Relaxed point defects in ZnMg3Te4 (I-42m)

Each is one defect in a periodic cell, named by the atoms that it adds and removes. Nearby atoms may have rearranged, and its site needn't be the most stable one. Unless it was free, the lattice is the bulk crystal's, which may come from another functional.

One Te vacancy (Mg18Te23Zn6, charge +2), relaxed in r2SCAN+rVV10:
47
Lattice="3.1776 -9.5329 -6.3441 3.1776 9.5329 -6.3441 9.5329 -3.1776 6.3441" pbc="T T T"
Mg 6.34 -3.217 -9.593
Mg 9.889 -0.363 -9.109
Mg 6.017 3.544 -9.13
Te 4.673 -4.698 -7.906
Te 7.92 -1.715 -7.856
Te 4.683 1.578 -7.866
Mg 6.772 -5.947 -6.719
Zn 3.223 -3.099 -6.353
Zn 9.554 -3.182 -6.322
Mg 6.369 0.008 -6.3
Mg 12.707 0.004 -6.307
Zn 9.525 3.162 -6.279
Mg 6.338 6.33 -6.288
Te 14.314 -4.717 -4.802
Te 4.708 -1.619 -4.787
Te 11.046 -1.614 -4.819
Te 8.022 1.627 -4.793
Te 4.713 4.656 -4.806
Te 8.05 -4.666 -4.714
Mg 9.593 -6.378 -3.173
Mg 12.649 -3.159 -3.204
Mg 6.342 -3.118 -3.163
Mg 3.153 0.036 -3.21
Mg 6.389 3.149 -3.183
Mg 9.546 0.009 -3.141
Te 11.126 -11.152 -1.594
Te 1.566 -1.576 -1.58
Te 7.914 -7.835 -1.508
Te 4.878 -4.79 -1.495
Te 11.191 -4.823 -1.546
Te 7.894 -1.52 -1.535
Te 4.843 1.487 -1.546
Te 11.222 1.541 -1.549
Te 7.876 4.832 -1.544
Zn 12.295 5.942 -0.443
Mg 9.525 -3.189 -0.028
Zn 6.423 0.015 0.005
Zn 12.689 -0.021 0
Mg 9.515 3.144 -0.036
Te 11.233 -7.886 1.473
Te 7.893 -4.818 1.527
Te 4.807 -1.498 1.488
Te 11.161 -1.547 1.507
Te 7.91 1.524 1.541
Mg 9.533 -6.379 3.097
Mg 6.315 -3.199 3.106
Mg 9.559 -0.028 3.126

One Te vacancy (Mg18Te23Zn6, charge -2), loosely relaxed in r2SCAN+rVV10:
47
Lattice="3.1776 -9.5329 -6.3441 3.1776 9.5329 -6.3441 9.5329 -3.1776 6.3441" pbc="T T T"
Zn 6.049 0.671 -11.822
Mg 6.355 -3.26 -9.413
Te 8.075 -1.46 -8.11
Te 4.772 1.642 -7.966
Te 4.821 -4.886 -7.681
Zn 9.543 -3.028 -6.478
Mg 6.386 -0.013 -6.41
Zn 3.23 3.139 -6.374
Zn 3.226 -3.242 -6.309
Mg 6.292 -6.709 -5.793
Te 8.063 -4.613 -4.895
Te 4.734 -1.617 -4.797
Te 11.149 -1.645 -4.845
Te 8.016 1.638 -4.815
Te 4.728 4.704 -4.831
Te 14.282 -4.908 -4.743
Mg 6.229 -8.973 -3.664
Mg 3.407 -6.91 -3.708
Mg 9.499 -6.313 -3.201
Mg 12.745 -3.253 -3.169
Mg 6.352 -3.242 -3.188
Mg 9.568 -0.036 -3.217
Mg 6.335 3.155 -3.178
Mg 3.145 -0.038 -3.089
Te 4.756 -4.993 -1.721
Te 11.165 -11.187 -1.572
Te 7.902 -7.902 -1.559
Te 7.902 -1.564 -1.557
Te 11.197 1.508 -1.568
Te 7.889 4.846 -1.592
Te 11.193 -4.866 -1.504
Te 4.788 1.569 -1.494
Te 1.448 -1.392 -1.385
Mg 3.157 -3.219 -0.185
Zn 6.364 -6.335 -0.082
Mg 9.627 -9.477 -0.026
Mg 9.549 -3.194 0.025
Zn 6.303 -0.052 -0.035
Mg 9.479 3.123 -0.029
Te 7.882 -4.834 1.547
Te 4.7 -1.525 1.465
Te 11.199 -1.527 1.544
Te 7.847 1.491 1.541
Te 11.277 -7.924 1.629
Mg 6.319 -3.09 3.107
Mg 9.549 0.022 3.229
Mg 9.63 -6.283 3.25

One Te vacancy (Mg18Te23Zn6, charge +1, atomic moments summing to 0.3 μB), loosely relaxed in r2SCAN+rVV10:
47
Lattice="3.1776 -9.5329 -6.3441 3.1776 9.5329 -6.3441 9.5329 -3.1776 6.3441" pbc="T T T"
Mg 6.364 -3.199 -9.632
Mg 9.887 -0.361 -9.162
Mg 5.661 4.01 -8.725
Te 4.678 -4.662 -7.957
Te 7.926 -1.711 -7.861
Te 4.712 1.577 -7.886
Mg 6.741 -5.959 -6.756
Mg 6.302 6.202 -6.452
Zn 9.547 -3.202 -6.329
Mg 6.363 0.019 -6.311
Mg 12.715 0.023 -6.302
Zn 9.597 3.165 -6.237
Te 14.316 -4.701 -4.826
Te 4.703 -1.624 -4.801
Te 11.039 -1.623 -4.825
Te 8.037 1.621 -4.785
Te 4.703 4.625 -4.805
Te 8.033 -4.684 -4.744
Mg 9.58 -6.385 -3.177
Mg 6.332 -3.139 -3.166
Mg 12.675 -3.138 -3.209
Mg 3.147 0.026 -3.204
Mg 6.387 3.143 -3.192
Mg 9.551 0.002 -3.129
Te 11.062 -11.127 -1.631
Te 11.18 -4.796 -1.582
Te 4.854 1.478 -1.553
Te 7.882 4.822 -1.561
Te 7.926 -7.856 -1.515
Te 5.01 -4.876 -1.507
Te 1.562 -1.475 -1.502
Te 7.892 -1.538 -1.537
Te 11.219 1.525 -1.538
Zn 12.316 6.073 -0.404
Mg 9.521 3.14 -0.053
Zn 12.731 -6.274 -0.049
Mg 9.51 -3.213 -0.011
Zn 12.696 -0.072 -0.013
Zn 6.4 -0.022 0.017
Te 11.302 -7.923 1.408
Te 4.769 -1.582 1.436
Te 11.142 -1.564 1.517
Te 7.895 1.521 1.529
Te 7.991 -4.884 1.618
Mg 6.324 -3.234 3.065
Mg 9.541 -0.026 3.13
Mg 9.71 -6.459 3.196

One Mg vacancy (Mg17Te24Zn6, charge -2), relaxed in r2SCAN+rVV10:
47
Lattice="3.1776 -9.5329 -6.3441 3.1776 9.5329 -6.3441 9.5329 -3.1776 6.3441" pbc="T T T"
Zn 6.359 -0.006 -12.661
Mg 6.441 -3.128 -9.448
Mg 9.471 -0.072 -9.449
Mg 6.284 3.129 -9.438
Te 4.706 -4.697 -7.882
Te 7.912 -1.552 -7.779
Te 4.81 1.554 -7.775
Mg 6.354 -6.355 -6.35
Zn 9.474 -3.121 -6.441
Zn 3.255 3.128 -6.439
Mg 12.684 0.001 -6.326
Zn 9.475 3.122 -6.27
Mg 6.361 6.324 -6.346
Zn 3.234 -3.118 -6.246
Te 4.804 -1.549 -4.912
Te 7.911 1.554 -4.93
Te 4.712 -7.994 -4.786
Te 8.001 -4.705 -4.814
Te 14.356 -4.707 -4.771
Te 11.052 -1.663 -4.802
Te 4.698 4.71 -4.8
Mg 9.478 0.079 -3.259
Mg 6.43 3.12 -3.261
Mg 9.519 -6.341 -3.166
Mg 6.274 -3.129 -3.249
Mg 3.236 -0.073 -3.249
Mg 12.709 3.173 -3.169
Mg 9.532 6.34 -3.179
Mg 12.76 -3.082 -3.107
Te 4.842 -4.823 -1.553
Te 7.886 -1.53 -1.574
Te 4.821 1.536 -1.567
Te 7.884 4.807 -1.551
Te 11.176 -11.178 -1.536
Te 7.882 -7.888 -1.545
Te 11.198 -4.83 -1.547
Te 1.543 -1.524 -1.539
Te 11.165 1.528 -1.546
Mg 9.555 -3.16 -0.028
Zn 6.353 -0.006 -0.032
Mg 9.547 3.191 0.003
Te 11.181 -7.898 1.548
Te 7.906 -4.812 1.521
Te 4.819 -1.526 1.542
Te 11.193 -1.523 1.533
Te 7.882 1.532 1.538
Mg 9.554 0.001 3.171

One Mg vacancy (Mg17Te24Zn6, charge -1, atomic moments summing to 0.6 μB), relaxed in r2SCAN+rVV10:
47
Lattice="3.1776 -9.5329 -6.3441 3.1776 9.5329 -6.3441 9.5329 -3.1776 6.3441" pbc="T T T"
Mg 6.414 -3.14 -9.444
Mg 9.486 -0.04 -9.44
Mg 6.366 3.149 -9.438
Te 4.702 -4.717 -7.886
Te 7.944 -1.59 -7.769
Te 4.768 1.601 -7.787
Mg 6.36 -6.364 -6.359
Zn 9.508 -3.153 -6.373
Zn 3.204 3.149 -6.368
Zn 3.196 -9.531 -6.335
Zn 3.23 -3.154 -6.272
Mg 12.699 -0.001 -6.324
Zn 9.484 3.146 -6.271
Mg 6.357 6.347 -6.345
Te 4.8 -1.54 -4.977
Te 7.879 1.564 -4.982
Te 4.723 -8.001 -4.786
Te 8.002 -4.716 -4.809
Te 14.375 -4.71 -4.787
Te 11.071 -1.662 -4.776
Te 4.695 4.723 -4.798
Mg 6.309 -3.102 -3.269
Mg 3.24 -0.053 -3.261
Mg 9.459 0.076 -3.271
Mg 6.409 3.121 -3.263
Mg 9.52 -6.36 -3.167
Mg 9.523 6.35 -3.173
Mg 12.751 -3.165 -3.104
Te 4.863 -4.777 -1.556
Te 1.555 -1.516 -1.555
Te 7.881 -1.512 -1.578
Te 4.822 1.531 -1.577
Te 11.168 1.518 -1.56
Te 7.876 4.797 -1.558
Te 11.173 -11.184 -1.532
Te 7.885 -7.879 -1.522
Te 11.18 -4.851 -1.531
Mg 9.531 -3.166 -0.034
Zn 6.343 0.002 -0.025
Mg 9.546 3.183 0.008
Te 7.896 -4.811 1.534
Te 11.169 -1.533 1.535
Te 7.881 1.529 1.533
Te 11.197 -7.91 1.575
Te 4.811 -1.516 1.552
Mg 9.537 -6.352 3.177
Mg 9.532 -0.004 3.172

One Zn vacancy (Mg18Te24Zn5, charge -2), relaxed in r2SCAN+rVV10:
47
Lattice="3.1776 -9.5329 -6.3441 3.1776 9.5329 -6.3441 9.5329 -3.1776 6.3441" pbc="T T T"
Mg 6.264 -3.142 -9.567
Te 4.722 -4.739 -7.884
Te 8.007 -1.651 -7.92
Te 4.706 1.65 -7.914
Zn 9.541 -3.163 -6.36
Mg 6.366 0.003 -6.392
Mg 6.305 -6.419 -6.264
Zn 3.186 -3.222 -6.344
Zn 3.182 3.174 -6.35
Te 4.66 -8.059 -4.86
Te 14.408 -4.659 -4.856
Te 8.011 -4.71 -4.81
Te 4.731 -1.641 -4.83
Te 11.077 -1.647 -4.8
Te 7.998 1.643 -4.803
Te 4.708 4.719 -4.807
Mg 6.315 -9.448 -3.229
Mg 3.271 -6.404 -3.227
Mg 9.536 -6.362 -3.161
Mg 12.759 -3.265 -3.223
Mg 6.353 -3.188 -3.175
Mg 9.554 -0.001 -3.167
Mg 6.344 3.192 -3.166
Mg 3.129 -0.087 -3.133
Te 4.811 1.53 -1.556
Te 11.228 -11.233 -1.491
Te 7.894 -7.891 -1.517
Te 4.829 -4.821 -1.52
Te 11.173 -4.819 -1.515
Te 1.485 -1.482 -1.496
Te 7.891 -1.537 -1.533
Te 11.182 1.546 -1.54
Te 7.901 4.824 -1.543
Mg 9.598 -9.591 -0.074
Mg 3.116 -3.126 -0.082
Zn 6.382 -6.339 0.015
Mg 9.533 -3.18 0.045
Zn 6.318 -0.004 0.007
Mg 9.588 3.233 0.078
Te 11.182 -7.915 1.543
Te 4.793 -1.542 1.532
Te 7.879 1.536 1.52
Te 7.886 -4.823 1.586
Te 11.186 -1.522 1.562
Mg 9.633 -6.321 3.22
Mg 6.389 -3.078 3.22
Mg 9.444 -0.045 3.225

One Zn vacancy (Mg18Te24Zn5, charge -1, atomic moments summing to 0.6 μB), relaxed in r2SCAN+rVV10:
47
Lattice="3.1776 -9.5329 -6.3441 3.1776 9.5329 -6.3441 9.5329 -3.1776 6.3441" pbc="T T T"
Mg 6.274 -3.115 -9.573
Te 4.732 -4.715 -7.882
Te 8.003 -1.644 -7.918
Te 4.708 1.644 -7.912
Zn 9.535 -3.165 -6.36
Mg 6.357 -0.001 -6.377
Zn 3.188 3.177 -6.362
Mg 6.318 -6.405 -6.267
Zn 3.186 -3.208 -6.342
Mg 12.766 -0.057 -6.332
Te 4.646 -8.07 -4.908
Te 14.398 -4.632 -4.893
Te 8.013 -4.708 -4.806
Te 4.725 -1.65 -4.817
Te 11.071 -1.664 -4.789
Te 7.998 1.643 -4.807
Te 4.692 4.724 -4.806
Mg 6.295 -9.436 -3.217
Mg 3.276 -6.426 -3.214
Mg 9.537 -6.357 -3.156
Mg 12.757 -3.267 -3.207
Mg 6.358 -3.185 -3.169
Mg 3.159 -0.041 -3.157
Mg 9.546 0.001 -3.168
Mg 6.341 3.186 -3.173
Mg 9.531 6.372 -3.152
Te 11.219 -11.246 -1.531
Te 7.907 -7.908 -1.515
Te 4.813 -4.811 -1.519
Te 11.177 -4.827 -1.515
Te 1.482 -1.464 -1.532
Te 7.891 -1.533 -1.533
Te 4.816 1.536 -1.545
Te 11.175 1.541 -1.537
Te 7.885 4.805 -1.53
Zn 6.37 -6.346 0.011
Mg 9.537 -3.178 0.023
Mg 3.12 -3.119 -0.017
Zn 6.338 0.004 0
Mg 9.577 3.213 0.08
Te 11.195 -1.528 1.54
Te 11.205 -7.908 1.564
Te 7.89 -4.828 1.558
Te 4.806 -1.51 1.554
Te 7.882 1.515 1.554
Mg 9.582 -6.339 3.203
Mg 9.528 -0.032 3.207

One interstitial Te atom (Mg18Te25Zn6, charge -2), loosely relaxed in r2SCAN+rVV10:
49
Lattice="3.1776 -9.5329 -6.3441 3.1776 9.5329 -6.3441 9.5329 -3.1776 6.3441" pbc="T T T"
Mg 6.062 -3.092 -9.581
Mg 9.59 -0.07 -9.482
Mg 6.353 3.046 -9.543
Te 7.984 -1.715 -7.919
Te 4.664 1.55 -7.903
Te 5.009 -4.887 -7.531
Mg 6.398 -0.031 -6.387
Zn 9.553 3.111 -6.368
Mg 6.2 6.26 -6.42
Zn 3.25 -3.218 -6.346
Zn 9.55 -3.152 -6.306
Mg 12.758 -0.046 -6.298
Mg 6.764 -6.445 -6.177
Te 14.744 -4.286 -5.177
Te 4.946 -7.939 -4.767
Te 4.81 -1.677 -4.818
Te 8.01 1.609 -4.799
Te 4.59 4.707 -4.784
Te 11.137 -1.701 -4.736
Te 8.269 -4.754 -4.638
Te 12.725 -6.294 -3.493
Mg 3.141 0.037 -3.436
Mg 12.75 -3.486 -3.178
Mg 6.354 -3.353 -3.234
Mg 6.356 3.213 -3.201
Mg 12.684 3.166 -3.178
Mg 9.913 -6.437 -3.078
Mg 9.531 -0.063 -3.139
Mg 9.51 6.42 -3.088
Te 11.263 -10.963 -1.694
Te 1.629 -1.496 -1.731
Te 4.769 1.461 -1.744
Te 7.821 -1.67 -1.638
Te 7.979 -7.908 -1.536
Te 4.777 -4.914 -1.543
Te 11.137 1.549 -1.525
Te 7.887 4.824 -1.499
Te 11.006 -4.629 -1.054
Zn 0.325 0.336 -0.27
Zn 6.059 -0.292 -0.249
Zn 12.682 -0.031 -0.042
Mg 9.506 3.184 0.133
Mg 9.313 -3.007 0.277
Te 7.476 1.21 1.185
Te 4.666 -1.727 1.498
Te 11.203 -7.925 1.593
Te 7.752 -4.852 1.641
Te 11.063 -1.326 1.599
Mg 9.492 0.445 3.119

One interstitial Te atom (Mg18Te25Zn6, charge -1, atomic moments summing to 0.6 μB), relaxed in r2SCAN+rVV10:
49
Lattice="3.1776 -9.5329 -6.3441 3.1776 9.5329 -6.3441 9.5329 -3.1776 6.3441" pbc="T T T"
Te 5.638 -0.636 -10.751
Mg 6.2 -3.086 -9.459
Mg 9.543 -0.027 -9.501
Mg 6.341 2.953 -9.532
Te 8.072 -1.689 -7.8
Te 4.628 1.631 -7.746
Te 4.872 -4.756 -7.614
Zn 9.558 3.097 -6.392
Mg 6.2 6.212 -6.419
Mg 6.74 -6.291 -6.317
Zn 9.622 -3.153 -6.272
Mg 6.365 -0.042 -6.336
Zn 3.223 -3.223 -6.213
Te 5.027 -7.829 -4.863
Te 11.22 -1.716 -4.76
Te 8.026 1.597 -4.808
Te 4.541 4.748 -4.763
Te 8.243 -4.714 -4.669
Te 4.764 -1.667 -4.73
Te 12.983 -6.064 -4.165
Mg 3.096 0.017 -3.293
Mg 6.323 3.201 -3.295
Mg 9.885 -6.388 -3.15
Mg 6.338 -3.353 -3.184
Mg 9.529 -0.14 -3.226
Mg 12.652 3.13 -3.198
Mg 12.71 -3.372 -3.051
Te 11.264 -11.015 -1.678
Te 4.814 1.476 -1.704
Te 7.983 -7.89 -1.576
Te 7.833 -1.659 -1.6
Te 1.522 -1.548 -1.641
Te 11.121 1.451 -1.602
Te 7.829 4.83 -1.609
Te 4.759 -4.95 -1.549
Te 11.101 -4.78 -1.185
Mg 9.062 2.748 -0.289
Zn 6.017 -0.346 -0.198
Zn 0.271 0.313 -0.243
Mg 9.584 -9.55 0
Zn 12.622 -0.008 0.051
Mg 9.396 -3.115 0.176
Te 7.44 1.14 1.356
Te 4.62 -1.75 1.519
Te 11.199 -7.966 1.627
Te 7.786 -4.868 1.586
Te 11.041 -1.41 1.618
Mg 9.554 0.449 3.104
Mg 6.362 -3.137 3.201

Te in place of one Mg atom (Mg17Te25Zn6, charge +2), relaxed in r2SCAN+rVV10:
48
Lattice="3.1776 -9.5329 -6.3441 3.1776 9.5329 -6.3441 9.5329 -3.1776 6.3441" pbc="T T T"
Mg 6.356 -3.184 -9.518
Te 6.341 3.164 -9.524
Mg 9.598 -0.065 -9.447
Te 4.712 -4.724 -7.902
Te 8.011 -1.677 -7.887
Te 4.595 1.541 -7.751
Mg 6.44 -6.269 -6.4
Zn 3.284 -3.107 -6.437
Mg 12.65 -0.074 -6.406
Zn 9.551 -3.194 -6.349
Mg 6.449 -0.071 -6.286
Zn 9.595 3.073 -6.254
Mg 6.268 6.411 -6.273
Te 4.817 -8.114 -4.926
Te 8.027 -4.7 -4.786
Te 14.362 -4.729 -4.811
Te 4.692 -1.626 -4.797
Te 11.042 -1.638 -4.804
Te 7.992 1.642 -4.771
Te 4.715 4.694 -4.781
Mg 12.658 -3.233 -3.258
Mg 9.564 -6.354 -3.185
Mg 6.402 -3.124 -3.236
Mg 3.181 0.042 -3.172
Mg 9.513 -0.024 -3.152
Mg 9.506 6.343 -3.172
Mg 6.355 3.176 -3.134
Mg 12.64 3.235 -3.11
Te 11.175 -11.175 -1.571
Te 1.543 -1.51 -1.555
Te 7.899 -7.865 -1.548
Te 11.18 -4.813 -1.53
Te 7.864 -1.54 -1.52
Te 4.826 1.52 -1.522
Te 11.165 1.524 -1.547
Te 7.892 4.82 -1.53
Te 4.912 -4.749 -1.421
Zn 12.61 6.292 -0.079
Mg 9.527 -3.168 -0.007
Zn 6.367 0.014 0.007
Mg 9.517 3.166 -0.002
Zn 12.629 0.094 0.082
Te 11.079 -7.747 1.403
Te 7.877 -4.811 1.525
Te 4.83 -1.532 1.519
Te 11.172 -1.537 1.533
Te 7.886 1.528 1.537
Mg 9.527 0.004 3.145

Mg in place of one Te atom (Mg19Te23Zn6, charge +4), relaxed in r2SCAN+rVV10:
48
Lattice="3.1776 -9.5329 -6.3441 3.1776 9.5329 -6.3441 9.5329 -3.1776 6.3441" pbc="T T T"
Mg 6.308 -3.405 -9.668
Mg 6.259 -0.105 -9.433
Mg 10.055 -0.423 -8.97
Mg 5.992 3.726 -9.045
Te 4.675 -4.722 -7.906
Te 7.856 -1.694 -7.921
Te 4.72 1.555 -7.942
Mg 6.74 -5.98 -6.674
Zn 3.264 -3.071 -6.392
Zn 9.742 -3.379 -6.172
Mg 6.388 0.034 -6.131
Te 14.308 -4.71 -4.877
Te 11.03 -1.521 -4.908
Te 4.786 4.649 -4.894
Te 4.698 -1.616 -4.778
Te 8.064 1.695 -4.788
Te 8.03 -4.643 -4.712
Mg 12.471 -3.14 -3.265
Mg 9.598 -6.369 -3.201
Mg 9.51 0.01 -3.154
Mg 3.194 0.072 -3.195
Mg 6.357 3.124 -3.18
Mg 6.354 -3.066 -3.142
Te 11.271 1.566 -1.663
Te 11.122 -11.11 -1.617
Te 11.195 -4.828 -1.562
Te 1.607 -1.563 -1.596
Te 7.89 4.873 -1.638
Te 7.937 -7.781 -1.501
Te 4.93 -4.752 -1.474
Te 7.901 -1.482 -1.519
Te 4.854 1.506 -1.518
Zn 12.32 5.973 -0.583
Mg 9.433 3.053 -0.228
Mg 9.527 -3.18 -0.075
Mg 9.592 -9.437 0.01
Mg 3.238 -3.134 0.041
Zn 6.45 0.057 0.026
Zn 6.398 -6.318 0.067
Zn 12.505 0.164 0.123
Te 11.302 -7.859 1.454
Te 7.933 -4.779 1.519
Te 11.184 -1.569 1.478
Te 4.813 -1.425 1.502
Te 7.959 1.564 1.53
Mg 9.613 -6.317 3.022
Mg 6.36 -3.139 3.033
Mg 9.58 -0.034 3.096

Mg in place of one Te atom (Mg19Te23Zn6, charge -2), relaxed in r2SCAN+rVV10:
48
Lattice="3.1776 -9.5329 -6.3441 3.1776 9.5329 -6.3441 9.5329 -3.1776 6.3441" pbc="T T T"
Mg 6.394 0.007 -10.232
Mg 6.343 -3.382 -9.381
Te 8.044 -1.546 -8.094
Te 4.745 1.67 -8.018
Te 4.733 -4.857 -7.737
Mg 6.375 -0.007 -6.455
Zn 9.489 -3.14 -6.403
Zn 3.206 -3.246 -6.293
Zn 4.231 -8.602 -6.176
Mg 6.209 -6.67 -6.03
Te 7.998 -4.692 -4.873
Te 8.02 1.63 -4.868
Te 4.701 4.702 -4.87
Te 11.089 -1.652 -4.842
Te 4.753 -1.618 -4.84
Te 14.041 -5.063 -4.519
Mg 6.089 -8.635 -3.632
Mg 3.846 -6.659 -3.406
Mg 6.367 3.174 -3.252
Mg 9.472 -6.341 -3.167
Mg 6.368 -3.197 -3.185
Mg 3.178 -0.03 -3.152
Mg 9.521 -0.029 -3.215
Mg 12.536 -3.246 -3.056
Te 1.504 -1.509 -1.551
Te 11.176 1.52 -1.593
Te 4.833 1.592 -1.601
Te 7.87 4.869 -1.614
Te 11.24 -11.238 -1.502
Te 7.92 -7.916 -1.484
Te 4.85 -4.788 -1.483
Te 7.873 -1.528 -1.525
Te 11.07 -4.879 -1.384
Mg 9.432 3.117 -0.106
Mg 9.666 -9.545 -0.016
Zn 6.444 -6.308 -0.004
Mg 3.16 -3.091 -0.042
Zn 12.69 -0.059 -0.043
Zn 6.244 0.002 -0.031
Mg 9.458 -3.168 0.1
Te 7.816 1.518 1.516
Te 11.397 -8.067 1.643
Te 11.153 -1.514 1.567
Te 4.604 -1.308 1.579
Te 7.855 -4.803 1.667
Mg 9.675 -6.408 3.153
Mg 6.28 -2.959 3.156
Mg 9.462 0.015 3.22

Mg in place of one Te atom (Mg19Te23Zn6, charge -4), loosely relaxed in r2SCAN+rVV10:
48
Lattice="3.1776 -9.5329 -6.3441 3.1776 9.5329 -6.3441 9.5329 -3.1776 6.3441" pbc="T T T"
Mg 6.251 0.285 -11.17
Mg 6.357 -3.146 -9.424
Te 8.072 -1.475 -8.021
Te 4.759 1.769 -8.04
Te 4.816 -4.642 -7.69
Mg 6.321 0.042 -6.479
Zn 9.437 -3.026 -6.358
Zn 3.188 -3.102 -6.282
Zn 3.184 3.056 -6.339
Mg 6.144 -6.525 -5.853
Te 8.062 -4.65 -4.787
Te 11.077 -1.574 -4.8
Te 4.734 -1.515 -4.755
Te 7.968 1.656 -4.832
Te 4.661 4.728 -4.784
Te 13.983 -4.983 -4.585
Mg 5.924 -9.014 -3.913
Mg 3.81 -6.643 -3.758
Mg 6.331 -3.201 -3.161
Mg 9.484 0.002 -3.176
Mg 12.758 3.043 -3.233
Mg 6.32 3.182 -3.174
Mg 9.481 -6.374 -3.128
Mg 12.602 -3.139 -3.058
Mg 9.522 6.405 -3.116
Mg 3.146 0.051 -2.965
Te 7.791 -7.962 -1.624
Te 4.788 -4.876 -1.575
Te 1.544 -1.718 -1.618
Te 7.887 -1.552 -1.491
Te 11.119 1.516 -1.515
Te 7.818 4.841 -1.513
Te 11.152 -11.341 -1.353
Te 11.063 -4.774 -1.416
Te 4.906 1.588 -1.424
Mg 9.558 -9.488 -0.091
Zn 6.389 -6.364 -0.081
Zn 1.776 0.803 -0.125
Mg 3.202 -3.2 -0.015
Mg 9.334 3.046 -0.003
Zn 6.333 -0.045 0.103
Mg 9.466 -3.155 0.173
Te 11.262 -7.94 1.504
Te 7.84 -4.889 1.608
Te 4.784 -1.563 1.588
Te 11.139 -1.515 1.681
Te 7.905 1.392 1.733
Mg 9.618 -0.12 3.575

Mg in place of one Te atom (Mg19Te23Zn6, charge +3, atomic moments summing to 0.2 μB), relaxed in r2SCAN+rVV10:
48
Lattice="3.1776 -9.5329 -6.3441 3.1776 9.5329 -6.3441 9.5329 -3.1776 6.3441" pbc="T T T"
Mg 6.517 0.17 -9.689
Mg 6.33 -3.339 -9.587
Mg 9.777 -0.112 -9.298
Mg 6.262 3.447 -9.312
Te 4.669 -4.723 -7.883
Te 7.907 -1.653 -7.934
Te 4.733 1.585 -7.932
Mg 6.708 -6.024 -6.648
Zn 3.218 -3.109 -6.352
Zn 9.635 -3.245 -6.262
Mg 6.383 6.35 -6.311
Mg 6.363 0.009 -6.204
Te 11.044 -1.559 -4.864
Te 14.305 -4.723 -4.803
Te 4.694 -1.629 -4.778
Te 8.044 1.667 -4.809
Te 4.755 4.656 -4.84
Te 8.027 -4.633 -4.738
Mg 9.586 -6.345 -3.192
Mg 12.532 -3.142 -3.205
Mg 9.524 0.019 -3.157
Mg 3.179 0.052 -3.19
Mg 6.381 3.134 -3.179
Mg 6.354 -3.087 -3.139
Te 11.159 -11.12 -1.579
Te 1.594 -1.552 -1.554
Te 11.24 1.558 -1.598
Te 7.878 4.86 -1.58
Te 7.928 -7.794 -1.515
Te 4.911 -4.774 -1.489
Te 11.187 -4.825 -1.536
Te 7.908 -1.496 -1.523
Te 4.855 1.497 -1.529
Zn 12.358 6.007 -0.442
Mg 9.444 3.079 -0.136
Mg 9.553 -9.476 -0.002
Mg 9.51 -3.193 -0.031
Zn 6.416 0.01 0.022
Zn 6.396 -6.321 0.061
Zn 12.61 0.086 0.057
Te 11.257 -7.887 1.487
Te 11.193 -1.563 1.48
Te 4.806 -1.477 1.511
Te 7.919 1.535 1.549
Te 7.914 -4.797 1.568
Mg 9.597 -6.346 3.101
Mg 6.345 -3.143 3.117
Mg 9.586 -0.032 3.105

Mg in place of one Te atom (Mg19Te23Zn6, charge -1, atomic moments summing to 0.3 μB), loosely relaxed in r2SCAN+rVV10:
48
Lattice="3.1776 -9.5329 -6.3441 3.1776 9.5329 -6.3441 9.5329 -3.1776 6.3441" pbc="T T T"
Mg 6.399 0.094 -10.149
Mg 6.32 -3.337 -9.442
Te 8.025 -1.545 -8.085
Te 4.703 1.64 -7.986
Te 4.715 -4.809 -7.787
Zn 9.455 -3.185 -6.399
Mg 6.36 -0.018 -6.413
Zn 4.341 -8.583 -6.299
Mg 6.242 -6.662 -6.255
Zn 3.18 -3.259 -6.286
Te 7.94 -4.767 -4.878
Te 8.025 1.633 -4.876
Te 4.704 4.71 -4.874
Te 11.033 -1.673 -4.847
Te 4.737 -1.649 -4.84
Te 14.115 -4.946 -4.621
Mg 6.084 -8.797 -3.52
Mg 3.661 -6.59 -3.251
Mg 6.386 3.192 -3.269
Mg 9.497 -6.353 -3.182
Mg 6.371 -3.197 -3.193
Mg 3.189 -0.044 -3.16
Mg 9.508 -0.024 -3.206
Mg 12.515 -3.265 -3.09
Te 4.895 1.547 -1.641
Te 11.174 1.523 -1.595
Te 7.865 4.876 -1.608
Te 7.903 -7.901 -1.512
Te 4.867 -4.786 -1.478
Te 7.884 -1.551 -1.528
Te 1.521 -1.488 -1.508
Te 11.286 -11.227 -1.437
Te 11.077 -4.894 -1.402
Mg 9.445 3.13 -0.111
Mg 9.619 -9.563 -0.012
Zn 6.45 -6.307 0.017
Mg 3.183 -3.085 -0.015
Zn 6.292 -0.012 -0.021
Zn 12.657 -0.022 -0.014
Mg 9.476 -3.178 0.089
Te 7.852 1.522 1.513
Te 11.339 -8.054 1.647
Te 11.162 -1.528 1.571
Te 4.654 -1.314 1.603
Te 7.864 -4.793 1.672
Mg 9.659 -6.376 3.183
Mg 6.326 -2.967 3.208
Mg 9.469 0.002 3.214
